Relaxed structures: P63/mmc Nb4AlC3(0001) on Fm-3m Cu(110)

12 cells of Nb4AlC3(0001) on 11 of Cu(110), with [01-10] along [3-34]; the film is strained by +1.7% and −4.6% in the plane and +1.4% along its normal. The learned potential PET-MAD placed the film on the substrate, for up to three pairs of terminations. DFT then relaxed up to 6 Å on each side of the interface, with the rest of the substrate held and the rest of the film rigid, and the same atoms of each slab alone.

The interface (12 Al, 36 C, 110 Cu and 48 Nb atoms), relaxed in r2SCAN+rVV10:
206
Lattice="-7.5718 7.1388 0 -10.0957 -3.5694 0 0 0 38.4" pbc="T T F"
Cu -11.354 -1.787 7.632
Cu -8.83 -1.787 7.632
Cu -6.306 -1.787 7.632
Cu -13.878 1.783 7.632
Cu -11.354 1.783 7.632
Cu -8.83 1.783 7.632
Cu -6.306 1.783 7.632
Cu -3.782 1.783 7.632
Cu -11.354 5.352 7.632
Cu -8.83 5.352 7.632
Cu -6.306 5.352 7.632
Cu -12.616 -0.002 8.767
Cu -10.092 -0.002 8.767
Cu -7.568 -0.002 8.767
Cu -5.044 -0.002 8.767
Cu -2.52 -0.002 8.767
Cu -17.663 3.568 8.767
Cu -15.14 3.568 8.767
Cu -12.616 3.568 8.767
Cu -10.092 3.568 8.767
Cu -7.568 3.568 8.767
Cu -5.044 3.568 8.767
Cu -11.353 -1.785 10.064
Cu -8.829 -1.784 10.064
Cu -6.305 -1.785 10.064
Cu -13.877 1.785 10.064
Cu -11.353 1.785 10.064
Cu -8.829 1.785 10.064
Cu -6.305 1.785 10.064
Cu -3.781 1.785 10.064
Cu -11.353 5.354 10.064
Cu -8.829 5.354 10.064
Cu -6.305 5.354 10.064
Cu -12.618 0 11.299
Cu -10.094 0 11.299
Cu -7.57 0 11.299
Cu -5.046 0 11.299
Cu -2.523 0 11.299
Cu 0.001 0 11.299
Cu -15.142 3.569 11.299
Cu -12.618 3.569 11.299
Cu -10.094 3.569 11.299
Cu -7.57 3.569 11.299
Cu -5.046 3.569 11.299
Cu -11.358 -1.785 12.537
Cu -8.834 -1.785 12.537
Cu -6.31 -1.785 12.537
Cu -13.882 1.785 12.537
Cu -11.358 1.785 12.537
Cu -8.834 1.785 12.537
Cu -6.31 1.785 12.537
Cu -3.786 1.785 12.537
Cu -11.358 5.354 12.537
Cu -8.834 5.354 12.537
Cu -6.31 5.354 12.537
Cu -12.615 -0.012 13.795
Cu -10.095 0.018 13.806
Cu -7.566 0.035 13.847
Cu -5.041 0.03 13.823
Cu -2.533 0.01 13.811
Cu -0.009 0 13.757
Cu -10.109 3.549 13.816
Cu -7.584 3.539 13.819
Cu -5.051 3.541 13.809
Cu -15.138 3.572 13.751
Cu -12.616 3.57 13.8
Cu -11.374 -1.77 15.048
Cu -8.828 -1.766 14.986
Cu -13.858 1.755 15.004
Cu -8.873 5.324 15.039
Cu -6.321 5.34 14.992
Cu -6.301 -1.742 15.055
Cu -11.33 1.755 15.106
Cu -3.8 1.809 15.135
Cu -11.375 5.37 15.095
Cu -8.829 1.767 15.159
Cu -6.325 1.799 15.163
Cu -15.072 3.561 16.16
Cu -7.695 7.091 16.176
Cu -12.613 0.003 16.32
Cu -10.06 -0.034 16.342
Cu -2.626 -0.019 16.322
Cu -12.508 3.562 16.278
Cu -10.078 3.575 16.34
Cu -5.066 3.616 16.344
Cu -5.065 0.04 16.372
Cu -7.617 3.596 16.361
Cu -7.554 0.03 16.52
Cu -8.933 -2.041 17.332
Cu -13.759 1.896 17.439
Cu -6.298 5.546 17.403
Cu -6.228 -1.957 17.521
Cu -11.523 -1.885 17.534
Cu -8.903 5.44 17.603
Cu -11.114 1.742 17.717
Cu -6.363 2.04 17.822
Cu -11.383 5.321 17.827
Cu -3.93 1.907 17.872
Cu -8.612 1.46 18.5
Cu -5.516 0.031 18.729
Cu -10.159 -0.461 18.767
Cu -0.082 0.026 18.775
Cu -12.547 0.112 18.757
Cu -2.729 0.065 18.814
Cu -12.544 3.412 18.813
Cu -15.157 3.513 18.77
Cu -9.811 3.539 18.76
Cu -7.34 4.022 18.802
Cu -4.899 4.074 18.802
Cu -7.783 -0.894 18.908
Nb -9.369 -2.081 20.845
Nb -13.239 1.547 20.842
Nb -2.228 2.063 20.804
Nb -5.245 2.653 20.85
Nb -6.075 5.649 20.839
Nb -4.336 -0.279 20.932
Nb -7.293 0.374 20.937
Nb -10.277 0.954 20.857
Nb -11.119 3.913 20.943
Nb -14.01 4.536 20.873
Nb -8.981 6.202 20.863
Nb -8.207 3.241 20.967
C -8.999 -0.277 22.036
C -11.949 0.299 22.003
C -0.978 0.872 22.005
C -3.914 1.495 22.016
C -15.698 3.866 22.039
C -4.788 4.442 22.03
C -6.037 -0.866 22.085
C -6.872 2.103 22.105
C -9.866 2.676 22.112
C -12.788 3.282 22.086
C -7.721 5.029 22.076
C -10.655 5.647 22.089
Nb -10.661 -0.912 23.345
Nb -3.501 3.247 23.337
Nb -7.72 -1.501 23.378
Nb -2.652 0.286 23.369
Nb -5.598 0.888 23.398
Nb -8.563 1.465 23.407
Nb -11.517 2.054 23.38
Nb -14.458 2.66 23.366
Nb -6.446 3.85 23.38
Nb -9.404 4.451 23.414
Nb -12.35 5.049 23.41
Nb -7.296 6.826 23.362
C -9.4 -2.117 24.723
C -4.335 -0.329 24.741
C -7.287 0.259 24.739
C -10.245 0.844 24.729
C -13.191 1.443 24.727
C -2.241 2.05 24.721
C -5.175 2.647 24.734
C -8.126 3.236 24.746
C -11.082 3.824 24.744
C -14.029 4.422 24.732
C -6.03 5.619 24.732
C -8.966 6.217 24.735
Nb -6.021 -0.954 26.064
Nb -8.966 -0.359 26.064
Nb -11.91 0.236 26.064
Nb -0.973 0.831 26.064
Nb -3.918 1.426 26.064
Nb -6.862 2.021 26.064
Nb -9.807 2.616 26.064
Nb -12.752 3.211 26.064
Nb -15.696 3.805 26.064
Nb -4.759 4.4 26.064
Nb -7.704 4.995 26.064
Nb -10.648 5.59 26.064
C -7.697 -1.567 27.378
C -10.642 -0.972 27.378
C -2.649 0.218 27.378
C -5.594 0.813 27.378
C -8.538 1.407 27.378
C -11.483 2.002 27.378
C -14.427 2.597 27.378
C -3.49 3.192 27.378
C -6.435 3.787 27.378
C -9.38 4.382 27.378
C -12.324 4.977 27.378
C -7.276 6.762 27.378
Nb -9.373 -2.181 28.576
Nb -4.326 -0.396 28.576
Nb -7.27 0.199 28.576
Nb -10.215 0.793 28.576
Nb -13.159 1.388 28.576
Nb -2.222 1.983 28.576
Nb -5.167 2.578 28.576
Nb -8.112 3.173 28.576
Nb -11.056 3.768 28.576
Nb -14.001 4.363 28.576
Nb -6.008 5.553 28.576
Nb -8.953 6.147 28.576
Al -5.987 -1.01 30.807
Al -8.932 -0.416 30.807
Al -11.876 0.179 30.807
Al -0.939 0.774 30.807
Al -3.884 1.369 30.807
Al -6.828 1.964 30.807
Al -9.773 2.559 30.807
Al -12.718 3.154 30.807
Al -15.662 3.749 30.807
Al -4.725 4.344 30.807
Al -7.67 4.939 30.807
Al -10.614 5.534 30.807

The strained slab of P63/mmc Nb4AlC3(0001) alone (12 Al, 36 C and 48 Nb atoms), relaxed in r2SCAN+rVV10:
96
Lattice="-7.5718 7.1388 0 -10.0957 -3.5694 0 0 0 23.04" pbc="T T F"
Nb -9.428 -2.057 6.583
Nb -4.38 -0.272 6.583
Nb -7.325 0.323 6.583
Nb -10.27 0.918 6.583
Nb -13.214 1.513 6.583
Nb -2.277 2.107 6.583
Nb -5.222 2.702 6.583
Nb -8.166 3.297 6.583
Nb -11.111 3.892 6.583
Nb -14.056 4.487 6.583
Nb -6.063 5.677 6.583
Nb -9.008 6.272 6.583
C -6.055 -0.889 7.721
C -9 -0.294 7.721
C -11.944 0.301 7.721
C -1.007 0.896 7.721
C -3.952 1.491 7.721
C -6.896 2.086 7.721
C -9.841 2.681 7.721
C -12.786 3.276 7.721
C -15.73 3.871 7.721
C -4.793 4.465 7.721
C -7.738 5.06 7.721
C -10.682 5.655 7.721
Nb -7.733 -1.503 9.062
Nb -10.677 -0.908 9.062
Nb -2.685 0.282 9.062
Nb -5.629 0.876 9.062
Nb -8.574 1.472 9.062
Nb -11.519 2.067 9.062
Nb -14.463 2.661 9.062
Nb -3.526 3.256 9.062
Nb -6.471 3.851 9.062
Nb -9.415 4.446 9.062
Nb -12.36 5.041 9.062
Nb -7.312 6.826 9.062
C -9.408 -2.117 10.413
C -4.36 -0.332 10.413
C -7.305 0.263 10.413
C -10.249 0.858 10.413
C -13.194 1.452 10.413
C -2.257 2.047 10.413
C -5.201 2.642 10.413
C -8.146 3.237 10.413
C -11.091 3.832 10.413
C -14.035 4.427 10.413
C -6.043 5.617 10.413
C -8.987 6.212 10.413
Nb -6.036 -0.951 11.746
Nb -8.98 -0.356 11.746
Nb -11.925 0.239 11.746
Nb -0.988 0.834 11.746
Nb -3.933 1.428 11.746
Nb -6.877 2.023 11.746
Nb -9.822 2.618 11.746
Nb -12.766 3.213 11.746
Nb -15.711 3.808 11.746
Nb -4.774 4.403 11.746
Nb -7.718 4.998 11.746
Nb -10.663 5.593 11.746
C -7.712 -1.564 13.059
C -10.656 -0.969 13.059
C -2.664 0.22 13.059
C -5.608 0.815 13.059
C -8.553 1.41 13.059
C -11.498 2.005 13.059
C -14.442 2.6 13.059
C -3.505 3.195 13.059
C -6.45 3.79 13.059
C -9.394 4.385 13.059
C -12.339 4.979 13.059
C -7.291 6.764 13.059
Nb -9.388 -2.178 14.257
Nb -4.34 -0.394 14.257
Nb -7.285 0.201 14.257
Nb -10.23 0.796 14.257
Nb -13.174 1.391 14.257
Nb -2.237 1.986 14.257
Nb -5.182 2.581 14.257
Nb -8.126 3.176 14.257
Nb -11.071 3.771 14.257
Nb -14.016 4.365 14.257
Nb -6.023 5.555 14.257
Nb -8.968 6.15 14.257
Al -6.002 -1.008 16.488
Al -8.947 -0.413 16.488
Al -11.891 0.182 16.488
Al -0.954 0.777 16.488
Al -3.899 1.372 16.488
Al -6.843 1.967 16.488
Al -9.788 2.562 16.488
Al -12.732 3.156 16.488
Al -15.677 3.751 16.488
Al -4.74 4.346 16.488
Al -7.685 4.941 16.488
Al -10.629 5.536 16.488

The interface (12 Al, 36 C, 110 Cu and 48 Nb atoms), relaxed in r2SCAN+rVV10:
206
Lattice="-7.5718 7.1388 0 -10.0957 -3.5694 0 0 0 35.84" pbc="T T F"
Cu -11.354 -1.787 6.551
Cu -8.83 -1.787 6.551
Cu -6.306 -1.787 6.551
Cu -13.878 1.783 6.551
Cu -11.354 1.783 6.551
Cu -8.83 1.783 6.551
Cu -6.306 1.783 6.551
Cu -3.782 1.783 6.551
Cu -11.354 5.352 6.551
Cu -8.83 5.352 6.551
Cu -6.306 5.352 6.551
Cu -12.616 -0.002 7.686
Cu -10.092 -0.002 7.686
Cu -7.568 -0.002 7.686
Cu -5.044 -0.002 7.686
Cu -2.52 -0.002 7.686
Cu -17.663 3.568 7.686
Cu -15.14 3.568 7.686
Cu -12.616 3.568 7.686
Cu -10.092 3.568 7.686
Cu -7.568 3.568 7.686
Cu -5.044 3.568 7.686
Cu -11.353 -1.785 8.983
Cu -8.829 -1.784 8.983
Cu -6.305 -1.785 8.983
Cu -13.877 1.785 8.983
Cu -11.353 1.785 8.983
Cu -8.829 1.785 8.983
Cu -6.305 1.785 8.983
Cu -3.781 1.785 8.983
Cu -11.353 5.354 8.983
Cu -8.829 5.354 8.983
Cu -6.305 5.354 8.983
Cu -12.618 0 10.218
Cu -10.094 0 10.218
Cu -7.57 0 10.218
Cu -5.046 0 10.218
Cu -2.523 0 10.218
Cu 0.001 0 10.218
Cu -15.142 3.569 10.218
Cu -12.618 3.569 10.218
Cu -10.094 3.569 10.218
Cu -7.57 3.569 10.218
Cu -5.046 3.569 10.218
Cu -11.358 -1.785 11.457
Cu -8.834 -1.785 11.457
Cu -6.31 -1.785 11.457
Cu -13.882 1.785 11.457
Cu -11.358 1.785 11.457
Cu -8.834 1.785 11.457
Cu -6.31 1.785 11.457
Cu -3.786 1.785 11.457
Cu -11.358 5.354 11.457
Cu -8.834 5.354 11.457
Cu -6.31 5.354 11.457
Cu -12.616 -0.009 12.692
Cu -10.085 -0.02 12.695
Cu -7.568 -0.026 12.729
Cu -5.056 -0.012 12.727
Cu -2.529 0.001 12.717
Cu -17.657 3.57 12.722
Cu -15.122 3.57 12.736
Cu -12.603 3.581 12.723
Cu -10.087 3.594 12.702
Cu -7.569 3.596 12.715
Cu -5.05 3.578 12.708
Cu -11.324 1.782 13.941
Cu -8.814 1.786 13.94
Cu -11.343 -1.812 13.958
Cu -8.791 -1.843 14.01
Cu -6.283 -1.81 14.047
Cu -13.851 1.793 13.982
Cu -6.331 1.777 13.973
Cu -3.811 1.782 13.973
Cu -11.352 5.39 14.015
Cu -8.831 5.409 14.006
Cu -6.295 5.396 13.999
Cu -12.586 -0.026 15.144
Cu -9.996 -0.039 15.144
Cu -7.514 -0.049 15.245
Cu -12.574 3.57 15.246
Cu -10.083 3.597 15.161
Cu -7.599 3.606 15.196
Cu -5.101 3.573 15.173
Cu -10.07 -3.558 15.297
Cu -5.066 0.023 15.267
Cu -2.542 0.069 15.266
Cu -15.066 3.524 15.338
Cu -11.228 -1.677 16.444
Cu -11.324 1.603 16.394
Cu -8.803 1.764 16.411
Cu -13.932 1.543 16.487
Cu -6.296 1.892 16.512
Cu -3.741 1.989 16.508
Cu -8.681 -1.841 16.594
Cu -6.393 5.333 16.554
Cu -11.355 5.42 16.602
Cu -8.898 5.45 16.58
Cu -6.218 -1.869 16.913
Cu -10.27 3.46 17.505
Cu -12.655 3.154 17.596
Cu -9.954 -0.011 17.651
Cu -7.443 0.127 17.68
Cu -4.825 0.205 17.675
Cu -2.329 0.323 17.716
Cu -7.787 3.603 17.663
Cu -10.018 -3.462 17.873
Cu -12.495 -0.032 17.895
Cu -15.127 3.294 17.89
Cu -5.157 3.59 17.859
Al -8.156 -1.967 19.285
Al -10.986 -1.625 19.312
Al -11.333 1.714 19.283
Al -3.767 2.016 19.32
Al -6.821 5.313 19.279
Al -3.295 -0.911 19.431
Al -14.055 1.553 19.364
Al -6.64 2.548 19.482
Al -6.036 -0.137 19.647
Al -8.8 0.729 19.621
Al -9.423 3.748 19.616
Al -12.995 4.246 19.57
Nb -12.202 -0.494 21.648
Nb -1.252 0.084 21.638
Nb -9.255 -1.108 21.735
Nb -4.214 0.667 21.739
Nb -15.93 3.064 21.652
Nb -5.03 3.645 21.668
Nb -10.919 4.831 21.744
Nb -6.313 -1.704 21.797
Nb -7.139 1.257 21.805
Nb -10.059 1.884 21.768
Nb -12.991 2.455 21.757
Nb -7.927 4.246 21.76
C -9.67 -2.905 22.872
C -10.525 0.09 22.921
C -13.455 0.678 22.918
C -2.493 1.289 22.87
C -5.443 1.892 22.948
C -14.295 3.64 22.941
C -6.259 4.879 22.917
C -9.23 5.464 22.905
C -4.618 -1.103 22.959
C -7.584 -0.511 22.982
C -8.393 2.491 22.976
C -11.338 3.074 22.968
Nb -8.002 -2.283 24.241
Nb -10.94 -1.684 24.212
Nb -2.928 -0.483 24.228
Nb -11.771 1.288 24.242
Nb -14.718 1.895 24.228
Nb -3.767 2.489 24.222
Nb -7.565 6.073 24.21
Nb -5.877 0.107 24.269
Nb -8.833 0.701 24.263
Nb -6.709 3.09 24.253
Nb -9.661 3.686 24.255
Nb -12.613 4.266 24.26
C -6.307 -1.654 25.593
C -9.251 -1.059 25.593
C -12.196 -0.464 25.593
C -1.259 0.131 25.593
C -4.203 0.725 25.593
C -7.148 1.32 25.593
C -10.092 1.915 25.593
C -13.037 2.51 25.593
C -15.982 3.105 25.593
C -5.045 3.7 25.593
C -7.989 4.295 25.593
C -10.934 4.89 25.593
Nb -9.68 -2.814 26.905
Nb -4.632 -1.03 26.905
Nb -7.576 -0.435 26.905
Nb -10.521 0.16 26.905
Nb -13.466 0.755 26.905
Nb -2.528 1.35 26.905
Nb -5.473 1.945 26.905
Nb -8.418 2.54 26.905
Nb -11.362 3.134 26.905
Nb -14.307 3.729 26.905
Nb -6.314 4.919 26.905
Nb -9.259 5.514 26.905
C -8.002 -2.214 28.297
C -10.947 -1.619 28.297
C -2.954 -0.429 28.297
C -5.899 0.166 28.297
C -8.844 0.76 28.297
C -11.788 1.355 28.297
C -14.733 1.95 28.297
C -3.796 2.545 28.297
C -6.74 3.14 28.297
C -9.685 3.735 28.297
C -12.629 4.33 28.297
C -7.582 6.115 28.297
Nb -6.326 -1.596 29.425
Nb -9.27 -1.001 29.425
Nb -12.215 -0.406 29.425
Nb -1.278 0.188 29.425
Nb -4.223 0.783 29.425
Nb -7.167 1.378 29.425
Nb -10.112 1.973 29.425
Nb -13.056 2.568 29.425
Nb -16.001 3.163 29.425
Nb -5.064 3.758 29.425
Nb -8.008 4.353 29.425
Nb -10.953 4.948 29.425

The strained slab of P63/mmc Nb4AlC3(0001) alone (12 Al, 36 C and 48 Nb atoms), relaxed in r2SCAN+rVV10:
96
Lattice="-7.5718 7.1388 0 -10.0957 -3.5694 0 0 0 23.04" pbc="T T F"
Al -7.916 -2.33 6.532
Al -10.861 -1.736 6.532
Al -2.868 -0.546 6.532
Al -5.813 0.049 6.532
Al -8.757 0.644 6.532
Al -11.702 1.239 6.532
Al -14.646 1.834 6.532
Al -3.71 2.429 6.532
Al -6.654 3.024 6.532
Al -9.599 3.618 6.532
Al -12.543 4.213 6.532
Al -7.495 5.998 6.532
Nb -6.241 -1.708 8.789
Nb -9.186 -1.113 8.789
Nb -12.131 -0.518 8.789
Nb -1.194 0.077 8.789
Nb -4.138 0.672 8.789
Nb -7.083 1.266 8.789
Nb -10.027 1.861 8.789
Nb -12.972 2.456 8.789
Nb -15.916 3.051 8.789
Nb -4.979 3.646 8.789
Nb -7.924 4.241 8.789
Nb -10.869 4.836 8.789
C -9.614 -2.884 10.004
C -4.566 -1.099 10.004
C -7.51 -0.505 10.004
C -10.455 0.09 10.004
C -13.4 0.685 10.004
C -2.462 1.28 10.004
C -5.407 1.875 10.004
C -8.352 2.47 10.004
C -11.296 3.065 10.004
C -14.241 3.66 10.004
C -6.248 4.849 10.004
C -9.193 5.444 10.004
Nb -7.938 -2.279 11.314
Nb -10.882 -1.684 11.314
Nb -2.89 -0.494 11.314
Nb -5.834 0.101 11.314
Nb -8.779 0.695 11.314
Nb -11.723 1.29 11.314
Nb -14.668 1.885 11.314
Nb -3.731 2.48 11.314
Nb -6.676 3.075 11.314
Nb -9.62 3.67 11.314
Nb -12.565 4.265 11.314
Nb -7.517 6.05 11.314
C -6.26 -1.658 12.657
C -9.205 -1.063 12.657
C -12.149 -0.468 12.657
C -1.212 0.127 12.657
C -4.157 0.722 12.657
C -7.102 1.316 12.657
C -10.046 1.911 12.657
C -12.991 2.506 12.657
C -15.935 3.101 12.657
C -4.998 3.696 12.657
C -7.943 4.291 12.657
C -10.887 4.886 12.657
Nb -9.633 -2.818 13.97
Nb -4.585 -1.034 13.97
Nb -7.53 -0.439 13.97
Nb -10.475 0.156 13.97
Nb -13.419 0.751 13.97
Nb -2.482 1.346 13.97
Nb -5.427 1.941 13.97
Nb -8.371 2.536 13.97
Nb -11.316 3.131 13.97
Nb -14.261 3.725 13.97
Nb -6.268 4.915 13.97
Nb -9.213 5.51 13.97
C -7.956 -2.218 15.361
C -10.9 -1.623 15.361
C -2.908 -0.433 15.361
C -5.853 0.162 15.361
C -8.797 0.757 15.361
C -11.742 1.351 15.361
C -14.686 1.946 15.361
C -3.749 2.541 15.361
C -6.694 3.136 15.361
C -9.639 3.731 15.361
C -12.583 4.326 15.361
C -7.535 6.111 15.361
Nb -6.28 -1.6 16.489
Nb -9.224 -1.005 16.489
Nb -12.169 -0.41 16.489
Nb -1.232 0.184 16.489
Nb -4.176 0.779 16.489
Nb -7.121 1.374 16.489
Nb -10.066 1.969 16.489
Nb -13.01 2.564 16.489
Nb -15.955 3.159 16.489
Nb -5.018 3.754 16.489
Nb -7.962 4.349 16.489
Nb -10.907 4.944 16.489
